Relaxed structures: Fm-3m NiO(100) on I4/mcm CsN3(112)

3 cells of NiO(100) on 1 of CsN3(112), with [01-1] along [11-1]; the film is strained by +4.3% and +3.8% in the plane and −1.8% along its normal. The learned potential PET-MAD placed the film on the substrate, for up to three pairs of terminations. DFT then relaxed up to 6 Å on each side of the interface, with the rest of the substrate held and the rest of the film rigid, and the same atoms of each slab alone.

The interface (12 Cs, 36 N, 54 Ni and 54 O atoms), relaxed in r2SCAN+rVV10:
156
Lattice="6.0835 0 0 0 9.1874 0 0 0 48" pbc="T T F"
N 1.762 2.308 6.679
Cs 3.72 4.632 6.743
Cs 3.716 9.162 6.736
N 0.687 5.718 6.833
N 0.681 6.895 6.817
N 0.679 8.072 6.796
N 0.664 2.306 7.078
N 5.645 2.303 7.499
N 4.2 6.898 8.963
Cs 0.305 0.021 9.788
N 3.351 1.113 9.771
N 3.346 2.288 9.761
N 3.343 3.464 9.763
Cs 0.301 4.58 9.797
N 3.346 6.897 9.773
N 2.493 6.895 10.581
N 0.867 2.297 12.054
Cs 3.015 0 12.83
N 6.057 2.297 12.83
Cs 3.015 4.594 12.83
N 6.057 5.707 12.83
N 6.057 6.891 12.83
N 6.057 8.074 12.83
N 5.163 2.297 13.606
N 3.482 6.891 15.066
Cs 5.63 0 15.842
N 2.588 1.113 15.842
N 2.588 2.297 15.842
N 2.588 3.481 15.842
Cs 5.63 4.594 15.842
N 2.588 6.891 15.842
N 1.694 6.891 16.618
N 0.065 2.299 18.145
Cs 2.238 0.023 18.941
N 5.276 2.299 18.937
Cs 2.238 4.574 18.944
N 5.301 5.711 18.904
N 5.3 6.889 18.902
N 5.3 8.068 18.901
N 4.404 2.299 19.73
N 2.861 6.896 21.061
N 2.009 6.891 21.875
Cs 4.915 4.658 22.012
Cs 4.918 9.125 22.01
N 1.715 2.288 22.415
N 1.711 3.467 22.444
N 1.715 1.11 22.453
N 1.143 6.886 22.669
Ni 1.373 6.885 24.741
Ni 1.454 0.757 24.777
O 5.954 2.291 24.834
Ni 1.454 3.825 24.778
O 2.981 5.34 24.839
O 5.918 5.326 24.849
O 2.981 8.429 24.839
O 5.917 8.443 24.849
O 2.992 2.291 24.901
Ni 4.437 6.885 24.913
Ni 4.453 0.786 24.954
Ni 4.453 3.795 24.953
O 1.402 0.754 26.836
O 1.402 3.827 26.837
O 1.405 6.885 26.815
O 4.45 0.76 26.922
Ni 2.917 2.291 26.89
Ni 5.992 2.291 26.856
O 4.45 3.822 26.922
Ni 2.915 5.359 26.856
Ni 5.979 5.352 26.853
O 4.442 6.884 26.895
Ni 2.915 8.41 26.856
Ni 5.979 8.417 26.853
Ni 1.399 0.756 28.891
Ni 4.445 0.757 28.912
O 2.912 2.291 28.91
O 5.973 2.291 28.9
Ni 1.399 3.826 28.891
Ni 4.445 3.825 28.912
O 2.914 5.356 28.898
O 5.971 5.357 28.898
Ni 1.399 6.885 28.883
Ni 4.442 6.885 28.903
O 2.914 8.414 28.898
O 5.971 8.412 28.898
O 1.393 0.76 30.927
O 4.435 0.76 30.927
Ni 2.914 2.291 30.927
Ni 5.956 2.291 30.927
O 1.393 3.822 30.927
O 4.435 3.822 30.927
Ni 2.914 5.353 30.927
Ni 5.956 5.353 30.927
O 1.393 6.885 30.927
O 4.435 6.885 30.927
Ni 2.914 8.416 30.927
Ni 5.956 8.416 30.927
Ni 1.388 0.76 32.963
Ni 4.43 0.76 32.963
O 2.909 2.291 32.963
O 5.951 2.291 32.963
Ni 1.388 3.822 32.963
Ni 4.43 3.822 32.963
O 2.909 5.353 32.963
O 5.951 5.353 32.963
Ni 1.388 6.885 32.963
Ni 4.43 6.885 32.963
O 2.909 8.416 32.963
O 5.951 8.416 32.963
O 1.383 0.76 35
O 4.425 0.76 35
Ni 2.904 2.291 35
Ni 5.945 2.291 35
O 1.383 3.822 35
O 4.425 3.822 35
Ni 2.904 5.353 35
Ni 5.945 5.353 35
O 1.383 6.885 35
O 4.425 6.885 35
Ni 2.904 8.416 35
Ni 5.945 8.416 35
Ni 1.382 0.76 37.066
Ni 4.424 0.76 37.066
O 2.903 2.291 37.051
O 5.945 2.291 37.051
Ni 1.382 3.822 37.066
Ni 4.424 3.822 37.066
O 2.903 5.353 37.051
O 5.945 5.353 37.051
Ni 1.382 6.885 37.066
Ni 4.424 6.885 37.066
O 2.903 8.416 37.051
O 5.945 8.416 37.051
O 1.381 0.759 39.112
O 4.423 0.759 39.111
Ni 2.901 2.291 39.13
Ni 5.943 2.291 39.13
O 1.381 3.822 39.112
O 4.423 3.822 39.111
Ni 2.901 5.353 39.13
Ni 5.943 5.353 39.13
O 1.381 6.884 39.112
O 4.423 6.884 39.111
Ni 2.901 8.416 39.13
Ni 5.943 8.416 39.13
Ni 1.38 0.76 41.183
Ni 4.422 0.76 41.183
O 2.902 2.291 41.207
O 5.943 2.291 41.206
Ni 1.38 3.822 41.183
Ni 4.422 3.822 41.183
O 2.902 5.353 41.207
O 5.943 5.353 41.206
Ni 1.38 6.885 41.183
Ni 4.422 6.885 41.183
O 2.902 8.416 41.207
O 5.943 8.416 41.206

The strained slab of Fm-3m NiO(100) alone (54 Ni and 54 O atoms), relaxed in r2SCAN+rVV10:
108
Lattice="6.0835 0 0 0 9.1874 0 0 0 30.24" pbc="T T F"
Ni 1.425 0.76 7.01
Ni 4.466 0.76 7.01
O 2.937 2.291 6.993
O 5.98 2.291 6.993
Ni 1.425 3.822 7.01
Ni 4.466 3.822 7.01
O 2.938 5.354 6.992
O 5.98 5.353 6.992
Ni 1.425 6.885 7.01
Ni 4.466 6.885 7.01
O 2.938 8.416 6.992
O 5.979 8.416 6.992
O 1.408 0.76 9.018
O 4.449 0.76 9.019
Ni 2.933 2.291 9.004
Ni 5.975 2.291 9.004
O 1.407 3.822 9.018
O 4.45 3.822 9.018
Ni 2.933 5.353 9.004
Ni 5.974 5.354 9.004
O 1.408 6.885 9.019
O 4.449 6.885 9.018
Ni 2.933 8.416 9.004
Ni 5.975 8.416 9.004
Ni 1.409 0.76 11.047
Ni 4.451 0.76 11.047
O 2.93 2.291 11.048
O 5.971 2.291 11.048
Ni 1.409 3.822 11.047
Ni 4.451 3.823 11.047
O 2.929 5.354 11.048
O 5.972 5.354 11.048
Ni 1.409 6.885 11.047
Ni 4.451 6.885 11.047
O 2.93 8.416 11.048
O 5.971 8.416 11.048
O 1.409 0.76 13.083
O 4.451 0.76 13.083
Ni 2.93 2.291 13.083
Ni 5.972 2.291 13.083
O 1.409 3.822 13.083
O 4.451 3.822 13.083
Ni 2.93 5.354 13.083
Ni 5.972 5.354 13.083
O 1.409 6.885 13.083
O 4.451 6.885 13.083
Ni 2.93 8.416 13.083
Ni 5.972 8.416 13.083
Ni 1.404 0.76 15.12
Ni 4.446 0.76 15.12
O 2.925 2.291 15.12
O 5.967 2.291 15.12
Ni 1.404 3.822 15.12
Ni 4.446 3.822 15.12
O 2.925 5.354 15.12
O 5.967 5.354 15.12
Ni 1.404 6.885 15.12
Ni 4.446 6.885 15.12
O 2.925 8.416 15.12
O 5.967 8.416 15.12
O 1.399 0.76 17.157
O 4.441 0.76 17.157
Ni 2.92 2.291 17.157
Ni 5.961 2.291 17.157
O 1.399 3.822 17.157
O 4.441 3.822 17.157
Ni 2.92 5.354 17.157
Ni 5.961 5.354 17.157
O 1.399 6.885 17.157
O 4.441 6.885 17.157
Ni 2.92 8.416 17.157
Ni 5.961 8.416 17.157
Ni 1.398 0.76 19.223
Ni 4.44 0.76 19.222
O 2.919 2.291 19.207
O 5.961 2.291 19.207
Ni 1.398 3.822 19.223
Ni 4.44 3.822 19.222
O 2.919 5.353 19.207
O 5.961 5.353 19.207
Ni 1.398 6.885 19.223
Ni 4.44 6.885 19.222
O 2.919 8.416 19.207
O 5.961 8.416 19.207
O 1.397 0.759 21.268
O 4.439 0.759 21.268
Ni 2.917 2.291 21.287
Ni 5.959 2.291 21.286
O 1.397 3.822 21.268
O 4.439 3.822 21.268
Ni 2.917 5.354 21.287
Ni 5.959 5.354 21.286
O 1.397 6.885 21.268
O 4.439 6.885 21.268
Ni 2.917 8.416 21.287
Ni 5.959 8.416 21.286
Ni 1.396 0.76 23.34
Ni 4.438 0.76 23.34
Ni 1.396 3.822 23.34
Ni 4.438 3.822 23.34
Ni 1.396 6.885 23.34
Ni 4.438 6.885 23.34
O 2.918 2.291 23.363
O 5.959 2.291 23.363
O 2.918 5.354 23.363
O 5.959 5.353 23.363
O 2.918 8.416 23.363
O 5.959 8.416 23.363
